Relaxed structures from a DFT study of an ordered monolayer of the carboxylic acid C19H38O2 (R-COOH → RCOO* + ½ H2, R = octadecyl) on bare Ir(111)

They can include metastable forms, forms that only their symmetry keeps from distorting, and reference structures, such as a clean host or a free molecule. Many lattices were held, and may come from another functional. Learned potentials proposed many of the starting structures, and made any amorphous part.

A slab (19 C, 37 H, 12 Ir and 2 O atoms), relaxed in rev-vdW-DF2 with the first 6 atoms held:
70
Lattice="-4.0664 -2.3477 0 0 -4.6954 0 0 0 54" pbc="T T F"
Ir -2.711 -3.13 1
Ir 0 -3.13 1
Ir -1.355 -0.783 1
Ir -1.355 -3.913 3.214
Ir -2.711 -1.565 3.214
Ir 0 -1.565 3.214
Ir -2.705 -4.699 5.42
Ir -1.357 -2.34 5.448
Ir -4.055 -2.36 5.45
Ir -4.052 -5.474 7.573
Ir -2.698 -3.136 7.673
Ir -1.349 -0.779 7.662
O -1.393 -5.275 9.757
O -2.531 -3.292 9.783
C -1.891 -4.249 10.336
C -1.665 -4.173 11.827
H -0.668 -4.603 12.016
H -1.647 -3.112 12.124
H -2.822 -5.953 12.229
H -3.686 -4.444 12.576
C -2.702 -4.941 12.655
C -2.256 -5.036 14.114
H -1.269 -0.842 14.145
H -2.083 -4.017 14.511
H -3.404 -2.098 14.645
C -3.208 -5.781 15.046
H -0.123 -2.919 15.072
H -1.659 -1.704 16.415
C -2.643 -5.892 16.462
H -2.435 -4.876 16.85
H -3.741 -2.96 17.081
C -3.533 -6.635 17.457
H -0.45 -3.783 17.525
H -1.917 -2.525 18.769
C -2.904 -2.025 18.847
H -2.689 -5.696 19.212
H -3.965 -3.787 19.534
C -3.753 -2.757 19.885
H -0.672 -4.607 19.974
H -2.094 -3.304 21.16
C -3.082 -2.811 21.257
H -2.867 -1.777 21.595
H -0.025 -2.225 22.017
C -3.894 -3.53 22.334
H -0.822 -0.702 22.429
H -2.204 -4.013 23.595
C -3.196 -3.529 23.693
H -2.988 -2.483 23.992
H -0.107 -2.929 24.529
C -3.986 -4.22 24.805
H -0.918 -1.401 24.891
H -2.28 -4.635 26.073
C -3.277 -4.157 26.157
H -3.076 -3.097 26.409
H -0.165 -3.525 27.08
C -4.05 -4.803 27.306
H -0.987 -1.99 27.381
H -2.331 -5.15 28.573
C -3.329 -4.674 28.646
H -3.133 -3.603 28.85
H -0.209 -4.007 29.638
C -0.025 -2.93 29.825
H -1.028 -2.462 29.891
H -2.37 -5.589 31.092
C -3.365 -5.109 31.159
H -3.167 -4.034 31.328
H -0.259 -4.414 32.213
C -0.069 -3.336 32.346
H -1.049 -2.841 32.46
H -3.583 -5.554 33.289

A slab (19 C, 37 H, 12 Ir and 2 O atoms), relaxed in rev-vdW-DF2 with the first 6 atoms held:
70
Lattice="-4.0664 -2.3477 0 0 -4.6954 0 0 0 54" pbc="T T F"
Ir -2.711 -3.13 1
Ir 0 -3.13 1
Ir -1.355 -0.783 1
Ir -1.355 -3.913 3.214
Ir -2.711 -1.565 3.214
Ir 0 -1.565 3.214
Ir -2.7 -4.708 5.449
Ir -0.002 -4.688 5.448
Ir -1.35 -2.351 5.42
Ir -2.698 -3.128 7.573
Ir -4.061 -5.476 7.663
Ir -1.343 -0.791 7.668
O -0.038 -2.92 9.765
O -1.192 -0.948 9.768
C -0.534 -1.889 10.33
H -3.403 -3.416 11.83
C -0.247 -1.701 11.803
H -3.326 -5.938 12.071
H -1.053 -1.092 12.24
H -0.934 -3.572 12.636
C -0.004 -2.974 12.603
C -3.593 -5.015 14.02
H -2.664 -4.413 13.965
H -2.591 -2.205 14.368
H -0.267 -2.025 14.534
C -3.327 -6.249 14.877
H -0.188 -4.501 14.961
H -1.901 -5.278 16.176
C -2.819 -5.891 16.273
H -1.789 -3.057 16.66
H -3.561 -5.241 16.774
C -2.522 -2.398 17.164
H -3.442 -3.003 17.28
H -1.07 -1.413 18.43
C -1.993 -2.014 18.545
H -2.721 -6.044 19.047
H -0.963 -3.872 18.954
C -1.702 -3.211 19.446
H -2.623 -3.817 19.551
H -0.276 -2.205 20.725
C -1.194 -2.816 20.831
H -0.157 -4.664 21.276
H -1.937 -2.155 21.318
C -0.901 -3.998 21.753
H -1.819 -4.607 21.871
H -3.545 -5.304 23.003
C -0.399 -3.559 23.128
H -1.142 -2.874 23.58
H -3.423 -3.032 23.683
C -0.121 -4.698 24.105
H -1.035 -0.615 24.228
H -2.807 -5.938 25.348
C -3.729 -6.54 25.472
H -0.422 -3.491 25.87
H -2.705 -3.641 26.127
C -3.477 -2.942 26.503
H -0.329 -1.201 26.627
H -2.125 -1.791 27.739
C -3.051 -2.386 27.862
H -3.819 -6.365 28.213
H -2.051 -4.162 28.602
C -2.829 -3.448 28.937
H -3.752 -4.047 29.059
H -1.491 -2.278 30.161
C -2.427 -2.853 30.287
H -3.19 -2.115 30.596
H -1.486 -4.644 31.107
C -2.245 -3.896 31.388
H -3.185 -4.439 31.582
H -1.926 -3.433 32.335

A slab (19 C, 37 H, 12 Ir and 2 O atoms), relaxed in rev-vdW-DF2 with the first 6 atoms held:
70
Lattice="-4.0664 -2.3477 0 0 -4.6954 0 0 0 54" pbc="T T F"
Ir -2.711 -3.13 1
Ir 0 -3.13 1
Ir -1.355 -0.783 1
Ir -1.355 -3.913 3.214
Ir -2.711 -1.565 3.214
Ir 0 -1.565 3.214
Ir -2.697 -4.696 5.449
Ir -4.062 -2.348 5.419
Ir -1.365 -2.349 5.449
Ir -4.064 -5.488 7.572
Ir -2.712 -3.136 7.669
Ir -1.344 -0.788 7.662
O -2.925 -3.163 9.784
O -1.144 -0.806 9.753
C -0.008 -0.842 10.338
C -0.068 -0.922 11.845
H -1.055 -3.704 11.963
H -0.927 -1.566 12.09
H -3.218 -3.752 12.219
H -3.409 -6.004 12.422
C -0.269 -4.253 12.512
H -1.594 -5.032 14.019
C -0.669 -4.425 13.979
H -1.649 -2.514 14.209
H -3.965 -2.673 14.505
C -0.906 -3.131 14.748
H -4.042 -4.881 14.774
H -2.328 -3.985 16.131
C -1.4 -3.382 16.173
H -2.397 -1.483 16.429
H -0.663 -4.004 16.715
C -1.673 -2.115 16.977
H -0.745 -1.517 17.05
H -3.133 -3.005 18.299
C -2.208 -2.402 18.379
H -3.223 -5.21 18.662
H -1.485 -3.036 18.926
C -2.5 -5.848 19.204
H -1.576 -5.246 19.297
H -3.969 -6.765 20.498
C -3.043 -6.166 20.596
H -4.055 -4.282 20.922
H -2.323 -2.119 21.13
C -3.335 -4.935 21.449
H -2.409 -4.338 21.558
H -0.737 -3.536 22.72
C -3.877 -5.287 22.833
H -0.835 -1.072 23.222
H -3.157 -5.951 23.348
C -0.101 -1.733 23.721
H -3.245 -3.479 23.832
H -1.541 -2.731 24.987
C -0.619 -2.129 25.102
H -3.951 -5.15 25.585
H -1.649 -4.978 25.567
C -0.902 -0.953 26.032
H -4.049 -2.695 26.146
H -2.319 -1.993 27.291
C -1.393 -1.397 27.409
H -0.65 -2.087 27.853
H -2.401 -4.253 27.951
C -1.655 -4.947 28.383
H -0.729 -4.353 28.507
H -3.074 -6.001 29.618
C -2.136 -5.431 29.751
H -1.404 -1.456 30.157
H -3.088 -3.571 30.377
C -2.361 -4.306 30.758
H -1.423 -3.765 30.966
H -2.744 -4.692 31.716

A slab (12 Ir atoms), relaxed in rev-vdW-DF2 with the first 6 atoms held:
12
Lattice="-4.0664 -2.3477 0 0 -4.6954 0 0 0 54" pbc="T T F"
Ir -2.711 -3.13 1
Ir 0 -3.13 1
Ir -1.355 -0.783 1
Ir -1.355 -3.913 3.214
Ir -2.711 -1.565 3.214
Ir 0 -1.565 3.214
Ir -2.71 -4.696 5.424
Ir -1.354 -2.348 5.424
Ir 0 0 5.424
Ir -4.065 -5.481 7.622
Ir -2.708 -3.131 7.624
Ir -1.353 -0.784 7.624

A slab (38 C, 74 H, 28 Ir and 4 O atoms), relaxed in rev-vdW-DF2 with the first 14 atoms held:
144
Lattice="-9.4882 -2.3477 0 0 -4.6954 0 0 0 54" pbc="T T F"
Ir -6.777 -5.478 1
Ir -4.066 -5.478 1
Ir -8.133 -3.13 1
Ir -5.422 -3.13 1
Ir -2.711 -3.13 1
Ir 0 -3.13 1
Ir -1.355 -0.783 1
Ir -8.133 -6.261 3.214
Ir -6.777 -3.913 3.214
Ir -4.066 -3.913 3.214
Ir -1.355 -3.913 3.214
Ir -5.422 -1.565 3.214
Ir -2.711 -1.565 3.214
Ir 0 -1.565 3.214
Ir -8.135 -4.702 5.438
Ir -5.428 -4.693 5.414
Ir -2.705 -4.69 5.414
Ir -1.354 -2.357 5.447
Ir -4.068 -2.349 5.419
Ir -9.475 -7.038 5.456
Ir -6.78 -2.366 5.467
Ir -6.75 -5.491 7.593
Ir -4.069 -5.487 7.571
Ir -1.386 -0.776 7.581
Ir -8.131 -3.14 7.68
Ir -5.419 -3.138 7.674
Ir -2.722 -3.134 7.652
Ir -0.007 -3.123 7.666
O -2.894 -3.239 9.744
O -9.433 -5.276 9.76
O -8.277 -3.308 9.784
O -5.177 -3.346 9.785
C -8.873 -4.289 10.347
C -4.019 -3.483 10.305
H -5.651 -5.341 11.497
H -3.126 -4.836 11.629
C -3.918 -4.065 11.694
C -8.88 -4.306 11.864
H -0.821 -3.563 12.003
H -7.988 -4.889 12.158
C -5.203 -4.665 12.249
H -8.716 -3.274 12.219
H -1.521 -1.965 12.265
H -5.94 -3.862 12.426
H -3.516 -3.292 12.37
C -0.636 -2.59 12.492
H -4.222 -1.564 13.323
C -4.922 -5.429 13.541
H -6.754 -1.889 13.493
C -0.488 -2.784 14.004
H -1.838 -4.466 14.094
C -6.168 -5.986 14.22
H -9.053 -5.709 14.201
H -4.388 -4.774 14.254
H -6.822 -5.147 14.528
H -2.592 -2.924 14.525
H -0.346 -1.803 14.502
C -1.666 -3.521 14.646
H -5.239 -3.024 15.113
C -5.838 -2.152 15.437
H -7.746 -3.176 15.505
C -1.465 -3.844 16.129
H -5.187 -1.579 16.126
H -2.721 -0.906 16.118
C -7.069 -2.635 16.197
H -0.512 -4.393 16.254
H -7.642 -6.454 16.559
H -3.558 -4.127 16.623
C -2.602 -4.679 16.721
H -1.354 -2.904 16.705
H -6.176 -4.427 17.014
C -6.724 -3.537 17.38
H -8.655 -4.51 17.501
H -6.023 -3.007 18.053
H -3.598 -2.163 18.119
C -2.389 -5.066 18.186
C -7.948 -3.985 18.175
H -1.422 -0.9 18.289
H -8.489 -3.093 18.546
H -4.476 -5.418 18.651
C -3.507 -1.253 18.745
H -2.301 -4.149 18.802
H -7.071 -5.791 18.985
C -7.604 -4.893 19.355
H -0.056 -3.492 19.487
H -6.89 -4.371 20.023
H -4.481 -3.474 20.111
C -8.829 -5.323 20.158
C -3.296 -1.665 20.203
H -2.322 -2.183 20.301
H -9.358 -4.422 20.526
C -4.405 -2.569 20.745
H -5.38 -2.05 20.651
H -3.221 -5.453 20.834
H -7.967 -2.437 20.972
C -8.494 -6.231 21.339
H -0.95 -4.825 21.471
H -7.779 -5.714 22.009
H -5.377 -4.799 22.106
C -0.236 -4.306 22.141
C -4.194 -2.988 22.2
H -3.219 -3.506 22.296
H -0.764 -3.402 22.503
H -6.276 -3.376 22.646
C -5.301 -3.893 22.74
H -4.12 -2.084 22.836
H -8.868 -3.766 22.965
C -9.393 -2.861 23.328
H -1.85 -1.451 23.477
H -8.674 -2.342 23.992
H -6.282 -6.114 24.116
C -1.131 -0.928 24.138
C -5.088 -4.31 24.196
H -4.115 -4.832 24.29
H -1.656 -4.716 24.498
C -6.198 -5.206 24.745
H -7.17 -4.683 24.655
H -5.007 -3.403 24.827
H -0.273 -2.733 24.967
C -0.791 -1.823 25.329
H -2.735 -2.759 25.511
H -0.063 -1.3 25.98
H -7.194 -2.71 26.149
C -5.976 -5.616 26.202
C -2.008 -2.229 26.159
H -5.01 -1.455 26.289
H -2.529 -1.319 26.516
H -8.059 -5.958 26.678
H -5.877 -4.706 26.825
C -7.093 -1.797 26.769
H -1.144 -4.024 26.992
C -1.656 -3.113 27.355
H -3.619 -4.039 27.582
H -0.922 -2.585 27.992
H -8.14 -3.972 28.198
C -2.873 -3.504 28.193
C -6.87 -2.199 28.227
H -5.915 -2.75 28.309
H -3.366 -2.611 28.612
H -6.748 -5.982 28.841
C -8.008 -3.051 28.79
H -8.963 -2.501 28.766
H -2.596 -4.16 29.033
H -7.818 -3.348 29.833

A slab (38 C, 74 H, 28 Ir and 4 O atoms), relaxed in rev-vdW-DF2 with the first 14 atoms held:
144
Lattice="-9.4882 -2.3477 0 0 -4.6954 0 0 0 54" pbc="T T F"
Ir -6.777 -5.478 1
Ir -4.066 -5.478 1
Ir -8.133 -3.13 1
Ir -5.422 -3.13 1
Ir -2.711 -3.13 1
Ir 0 -3.13 1
Ir -1.355 -0.783 1
Ir -8.133 -6.261 3.214
Ir -6.777 -3.913 3.214
Ir -4.066 -3.913 3.214
Ir -1.355 -3.913 3.214
Ir -5.422 -1.565 3.214
Ir -2.711 -1.565 3.214
Ir 0 -1.565 3.214
Ir -8.132 -4.69 5.42
Ir -2.713 -4.692 5.426
Ir -6.778 -2.342 5.416
Ir -4.064 -2.339 5.422
Ir -5.42 -4.708 5.461
Ir -0.017 -4.695 5.453
Ir -1.341 -2.344 5.455
Ir -8.115 -3.133 7.571
Ir -5.421 -3.132 7.597
Ir -2.729 -3.131 7.579
Ir -9.481 -5.486 7.659
Ir -6.775 -5.493 7.654
Ir -4.066 -5.488 7.681
Ir -1.367 -0.789 7.68
O -6.977 -5.461 9.739
O -9.261 -5.397 9.749
O -3.866 -5.435 9.794
O -1.583 -0.729 9.802
C -8.113 -5.306 10.302
C -2.725 -0.679 10.371
H -6.941 -3.121 11.411
C -8.081 -4.933 11.76
C -2.759 -5.232 11.886
H -5.964 -4.509 11.871
H -1.56 -3.435 11.912
H -9.049 -4.467 12.002
H -3.741 -4.802 12.145
C -6.917 -3.996 12.089
H -2.745 -1.556 12.318
H -0.657 -0.195 12.295
H -8.01 -5.857 12.362
C -1.623 -4.385 12.473
H -5.829 -1.727 13.3
C -6.98 -3.55 13.543
H -7.95 -3.048 13.731
H -4.875 -3.125 13.801
C -1.813 -4.103 13.97
C -5.847 -2.618 13.958
H -0.611 -2.303 13.989
H -2.787 -3.598 14.123
H -6.979 -4.438 14.204
H -9.22 -6.103 14.468
H -1.883 -5.059 14.526
C -0.704 -3.237 14.577
H -4.82 -5.058 15.269
C -5.976 -2.19 15.417
H -6.953 -6.383 15.559
H -3.886 -1.774 15.772
C -4.863 -1.27 15.903
H -9.047 -3.525 15.966
C -0.914 -2.87 16.049
H -6.011 -3.091 16.059
H -1.86 -2.304 16.154
H -8.326 -4.999 16.619
C -9.251 -4.389 16.629
H -1.044 -3.79 16.649
H -3.865 -3.748 17.272
C -5.041 -5.564 17.365
H -6.017 -5.054 17.484
H -2.959 -5.174 17.784
C -3.933 -4.66 17.896
H -7.858 -2.462 17.978
H -5.101 -1.781 17.99
H -0.855 -0.813 18.037
C -0.012 -1.53 18.051
C -8.278 -3.207 18.683
H -0.343 -2.367 18.694
H -7.485 -3.967 18.828
H -2.929 -2.471 19.285
C -4.135 -4.267 19.358
H -5.106 -3.744 19.464
H -9.274 -6.379 19.848
H -2.054 -3.913 19.814
C -3.021 -3.382 19.909
H -6.727 -6.08 20.024
H -4.216 -5.183 19.975
C -8.573 -2.523 20.019
H -9.104 -3.226 20.688
C -7.324 -1.995 20.73
H -6.679 -2.85 21.015
H -2.034 -1.183 21.293
C -3.236 -2.98 21.367
H -4.206 -2.455 21.463
H -8.226 -4.966 21.669
H -1.154 -2.62 21.831
C -2.124 -2.092 21.921
C -7.642 -5.857 21.972
H -3.322 -3.892 21.99
H -5.715 -4.871 22.066
H -8.304 -6.435 22.646
C -6.405 -5.404 22.749
H -5.851 -1.599 23.106
H -1.156 -4.573 23.296
C -2.345 -1.683 23.376
H -3.32 -1.165 23.466
H -7.266 -3.6 23.573
H -0.266 -1.303 23.847
C -6.74 -4.503 23.938
C -1.241 -0.783 23.929
H -2.426 -2.591 24.005
H -4.797 -3.558 24.1
H -7.459 -5.024 24.601
C -5.519 -4.08 24.757
H -4.996 -4.983 25.127
H -0.272 -3.261 25.312
C -1.474 -0.365 25.381
H -2.446 -4.535 25.458
H -6.385 -2.272 25.571
C -0.37 -4.167 25.944
C -5.874 -3.182 25.942
H -8.886 -2.345 25.869
H -1.569 -1.27 26.011
H -3.939 -2.232 26.163
H -6.612 -3.702 26.584
C -4.67 -2.777 26.792
H -4.148 -3.687 27.144
H -8.854 -4.303 27.353
C -0.61 -3.746 27.395
H -1.573 -3.208 27.46
H -5.562 -5.699 27.647
H -8.015 -5.758 27.94
C -8.977 -5.22 27.954
H -0.724 -4.65 28.022
C -5.044 -1.915 27.999
H -3.102 -0.954 28.267
H -5.779 -2.463 28.619
C -3.84 -1.523 28.856
H -9.176 -4.915 28.994
H -3.329 -2.417 29.253
H -4.137 -5.595 29.714

A slab (38 C, 74 H, 28 Ir and 4 O atoms), relaxed in rev-vdW-DF2 with the first 14 atoms held:
144
Lattice="-9.4882 -2.3477 0 0 -4.6954 0 0 0 54" pbc="T T F"
Ir -6.777 -5.478 1
Ir -4.066 -5.478 1
Ir -8.133 -3.13 1
Ir -5.422 -3.13 1
Ir -2.711 -3.13 1
Ir 0 -3.13 1
Ir -1.355 -0.783 1
Ir -8.133 -6.261 3.214
Ir -6.777 -3.913 3.214
Ir -4.066 -3.913 3.214
Ir -1.355 -3.913 3.214
Ir -5.422 -1.565 3.214
Ir -2.711 -1.565 3.214
Ir 0 -1.565 3.214
Ir -5.431 -4.699 5.429
Ir -2.711 -4.694 5.388
Ir -9.479 -2.35 5.428
Ir -4.086 -2.359 5.421
Ir -1.337 -2.357 5.42
Ir -8.13 -4.688 5.489
Ir -6.78 -2.342 5.49
Ir -4.019 -5.486 7.579
Ir -2.712 -3.14 7.593
Ir -1.404 -0.79 7.58
Ir -6.749 -5.454 7.662
Ir -8.162 -3.103 7.66
Ir -5.388 -3.13 7.666
Ir -0.036 -3.127 7.658
O -8.369 -2.965 9.746
O -6.525 -5.349 9.757
O -5.331 -3.402 9.761
O -0.079 -3.369 9.752
C -9.126 -6.784 10.294
C -5.744 -4.492 10.294
H -4.206 -5.437 11.286
H -0.623 -1.071 11.54
C -5.099 -4.861 11.612
H -1.831 -3.453 11.588
C -0.129 -0.09 11.679
H -6.424 -1.816 12.034
H -4.723 -3.939 12.083
C -1.097 -3.804 12.337
H -8.741 -2.636 12.319
C -5.927 -5.695 12.587
H -7.73 -4.507 12.675
H -0.55 -2.911 12.687
H -2.424 -0.616 13.128
H -5.232 -1.478 13.304
C -6.942 -4.859 13.368
C -1.822 -4.463 13.511
H -3.44 -3.026 13.627
H -6.438 -3.95 13.751
H -8.144 -6.476 14.185
H -1.078 -4.912 14.199
C -2.723 -3.523 14.309
C -7.574 -5.6 14.547
H -2.113 -2.71 14.749
H -9.266 -4.268 14.756
H -4.094 -5.059 14.975
H -6.768 -6.011 15.187
C -8.485 -4.717 15.4
C -3.484 -4.249 15.419
H -5.132 -2.858 15.609
H -7.899 -3.867 15.803
H -2.754 -4.754 16.083
H -0.268 -3.955 16.145
C -4.382 -3.346 16.263
C -9.157 -5.465 16.552
H -3.779 -2.527 16.7
H -1.319 -1.736 16.778
H -5.711 -4.916 16.943
H -8.379 -5.932 17.187
C -5.101 -4.102 17.382
C -0.561 -2.23 17.419
H -6.747 -2.72 17.619
H -9.444 -3.759 17.856
H -4.346 -4.604 18.021
H -1.884 -3.804 18.096
C -5.988 -3.217 18.256
C -1.272 -2.993 18.537
H -5.379 -2.402 18.693
H -2.91 -1.599 18.778
H -7.306 -4.795 18.937
H -0.518 -3.497 19.172
C -6.692 -3.984 19.375
C -2.158 -2.109 19.414
H -8.331 -2.594 19.632
H -1.545 -1.302 19.862
H -5.932 -4.488 20.005
H -3.489 -3.684 20.075
C -7.573 -3.103 20.261
C -2.875 -2.878 20.523
H -6.959 -2.295 20.704
H -4.511 -1.483 20.771
H -8.894 -4.683 20.93
H -2.124 -3.39 21.157
C -8.279 -3.876 21.375
C -3.758 -1.995 21.404
H -0.431 -0.142 21.643
H -3.143 -1.19 21.852
H -7.52 -4.386 22.001
H -5.092 -3.568 22.068
C -9.159 -3.001 22.267
C -4.474 -2.764 22.514
H -8.546 -2.196 22.716
H -6.105 -6.062 22.771
H -0.986 -2.243 22.925
H -3.721 -3.278 23.145
C -5.35 -1.879 23.4
C -0.374 -1.437 23.376
H -2.018 -4.754 23.66
H -4.73 -5.77 23.843
H -9.101 -4.298 23.997
H -6.679 -3.451 24.075
C -1.257 -0.574 24.278
C -6.059 -2.647 24.515
H -0.645 -4.469 24.735
H -7.705 -5.964 24.776
H -2.562 -2.179 24.915
H -5.302 -3.158 25.142
C -6.932 -1.759 25.402
C -1.955 -1.376 25.377
H -3.616 -4.716 25.684
H -6.317 -5.633 25.818
H -1.19 -1.892 25.99
H -8.206 -3.352 26.128
C -2.845 -5.23 26.292
C -7.612 -2.514 26.544
H -9.286 -5.863 26.757
H -2.243 -4.426 26.759
H -4.13 -2.158 26.912
H -6.839 -2.98 27.186
C -8.516 -6.326 27.404
C -3.531 -1.357 27.384
H -5.216 -4.709 27.725
H -7.922 -5.489 27.815
H -2.759 -1.873 27.987
H -0.321 -0.873 28.158
C -4.422 -5.215 28.301
C -9.195 -2.389 28.543
H -3.839 -4.433 28.816
H -4.911 -5.834 29.07
H -0.364 -4.079 29.133
H -8.449 -2.821 29.231

A slab (28 Ir atoms), relaxed in rev-vdW-DF2 with the first 14 atoms held:
28
Lattice="-9.4882 -2.3477 0 0 -4.6954 0 0 0 54" pbc="T T F"
Ir -6.777 -5.478 1
Ir -4.066 -5.478 1
Ir -8.133 -3.13 1
Ir -5.422 -3.13 1
Ir -2.711 -3.13 1
Ir 0 -3.13 1
Ir -1.355 -0.783 1
Ir -8.133 -6.261 3.214
Ir -6.777 -3.913 3.214
Ir -4.066 -3.913 3.214
Ir -1.355 -3.913 3.214
Ir -5.422 -1.565 3.214
Ir -2.711 -1.565 3.214
Ir 0 -1.565 3.214
Ir -8.134 -4.694 5.422
Ir -5.423 -4.694 5.422
Ir -2.711 -4.694 5.423
Ir 0 -4.694 5.423
Ir -6.778 -2.346 5.423
Ir -4.067 -2.346 5.423
Ir -1.356 -2.346 5.423
Ir -6.779 -5.478 7.621
Ir -4.067 -5.477 7.621
Ir -8.134 -3.13 7.621
Ir -5.423 -3.129 7.621
Ir -2.712 -3.129 7.622
Ir -0.001 -3.129 7.621
Ir -1.357 -0.781 7.62

A slab (19 C, 37 H, 16 Ir and 2 O atoms), relaxed in rev-vdW-DF2 with the first 8 atoms held:
74
Lattice="-5.4218 0 0 0 -4.6954 0 0 0 54" pbc="T T F"
Ir -2.711 -3.13 1
Ir 0 -3.13 1
Ir -4.066 -0.783 1
Ir -1.355 -0.783 1
Ir -4.066 -3.913 3.214
Ir -1.355 -3.913 3.214
Ir -2.711 -1.565 3.214
Ir 0 -1.565 3.214
Ir -4.075 -2.351 5.42
Ir -1.353 -2.346 5.433
Ir -2.699 -0.007 5.429
Ir -0.007 -4.686 5.457
Ir -2.733 -3.14 7.585
Ir -4.038 -0.777 7.588
Ir -5.416 -3.117 7.655
Ir -1.359 -0.787 7.67
O -0.086 -2.947 9.749
O -1.305 -1.012 9.783
C -0.742 -2.018 10.336
H -2.497 -3.624 11.409
C -0.914 -2.187 11.823
H -3.077 -2.067 12.029
C -2.282 -2.826 12.145
H -0.108 -2.847 12.177
H -0.819 -1.208 12.321
H -4.053 -4.625 13.209
H -1.539 -4.23 13.603
C -2.289 -3.418 13.557
C -3.646 -3.964 14.001
H -4.363 -3.127 14.104
H -1.947 -2.656 14.284
H -0.003 -1.131 15.005
H -2.901 -0.908 15.201
C -3.582 -0.043 15.319
C -4.945 -0.533 15.806
H -0.189 -4.359 15.974
H -3.121 -4.1 16.099
H -1.322 -2.415 16.769
H -4.222 -2.252 16.905
C -4.873 -1.374 17.081
C -0.818 -1.846 17.576
H -1.463 -0.967 17.771
H -4.375 -0.788 17.879
H -2.628 -3.736 18.528
H -0.107 -3.595 18.635
C -0.745 -2.712 18.833
C -2.114 -3.175 19.334
H -2.75 -2.292 19.537
H -0.233 -2.148 19.638
H -3.926 -0.372 20.288
H -1.405 -0.237 20.383
C -2.039 -4.048 20.587
C -3.407 -4.507 21.092
H -4.04 -3.621 21.294
H -1.521 -3.488 21.391
H -5.225 -1.695 22.061
H -2.705 -1.568 22.147
C -3.334 -0.679 22.348
C -4.703 -1.128 22.859
H -5.333 -0.238 23.054
H -2.812 -0.118 23.148
H -1.09 -3.02 23.857
H -3.998 -2.874 23.928
C -4.628 -1.984 24.123
C -0.573 -2.431 24.642
H -1.208 -1.542 24.817
H -4.106 -1.415 24.917
H -2.404 -4.29 25.686
H -5.285 -4.15 25.746
C -0.495 -3.259 25.926
C -1.866 -3.693 26.442
H -2.496 -2.819 26.678
H -5.396 -2.67 26.704
H -1.784 -4.305 27.354

A slab (19 C, 37 H, 16 Ir and 2 O atoms), relaxed in rev-vdW-DF2 with the first 8 atoms held:
74
Lattice="2.7109 4.6954 0 -2.7109 4.6954 0 0 0 54" pbc="T T F"
Ir 0 1.565 1
Ir -1.355 3.913 1
Ir 1.355 3.913 1
Ir 0 6.261 1
Ir 0 3.13 3.214
Ir -1.355 5.478 3.214
Ir 1.356 5.478 3.214
Ir 0 7.826 3.214
Ir 0 0.006 5.427
Ir 0.002 4.701 5.426
Ir -1.355 7.041 5.435
Ir 1.357 7.032 5.451
Ir -1.355 3.891 7.589
Ir 1.355 3.922 7.596
Ir 0.009 1.556 7.678
Ir -0.007 6.254 7.666
O 0.225 1.47 9.786
O -0.202 6.183 9.761
C -1.336 6.049 10.335
H 0.632 4.751 11.606
H -1.964 4.737 11.845
C -1.324 5.639 11.793
H 0.857 1.715 12.382
C 0.065 5.332 12.356
H 0.634 6.271 12.495
H 1.965 3.68 13.431
H -0.582 3.615 13.49
C -0.004 4.545 13.665
C 1.371 4.179 14.223
H -0.575 5.113 14.427
H 1.927 5.105 14.476
H 0.762 2.342 15.189
H 0.59 7.149 15.207
C 1.31 3.271 15.451
C -0.025 7.604 16.008
H 0.709 3.758 16.243
H -2.205 3.837 16.302
H -0.609 5.724 16.908
H 1.918 5.861 16.966
C -0.083 6.655 17.204
C 1.292 6.299 17.769
H -0.703 7.106 18.003
H -0.899 2.532 18.081
H 0.716 4.401 18.633
H -2.185 4.548 18.721
C 1.231 5.331 18.95
C -0.108 0.282 19.522
H 0.598 5.763 19.749
H 0.405 1.21 19.846
H -0.688 7.769 20.374
H -0.876 3.219 20.471
C -0.173 8.696 20.696
C -1.513 3.645 21.271
H 1.905 4.429 21.498
H -1.003 4.574 21.597
H 0.619 6.435 22.122
H 0.425 1.879 22.235
C 1.13 7.365 22.445
C -0.213 2.316 23.028
H 0.491 7.793 23.242
H 0.301 3.245 23.347
H 1.91 5.116 23.89
H -0.997 5.247 24.022
C -0.29 1.35 24.21
C -1.638 5.695 24.805
H -0.933 1.787 24.999
H -1.124 6.626 25.117
H 0.472 8.513 25.696
H 0.299 3.938 25.82
C -1.72 4.746 26.002
C -0.348 4.403 26.582
H -2.354 5.204 26.784
H 0.168 5.311 26.94
H -0.424 3.704 27.43

A slab (16 Ir atoms), relaxed in rev-vdW-DF2 with the first 8 atoms held:
16
Lattice="2.7109 4.6954 0 -2.7109 4.6954 0 0 0 54" pbc="T T F"
Ir 0 1.565 1
Ir -1.355 3.913 1
Ir 1.355 3.913 1
Ir 0 6.261 1
Ir 0 3.13 3.214
Ir -1.355 5.478 3.214
Ir 1.355 5.478 3.214
Ir 0 7.826 3.214
Ir 0 0 5.425
Ir -1.355 2.348 5.425
Ir 1.356 2.348 5.425
Ir 0 4.696 5.425
Ir 0 1.564 7.623
Ir -1.356 3.912 7.623
Ir 1.355 3.912 7.623
Ir 0 6.26 7.623
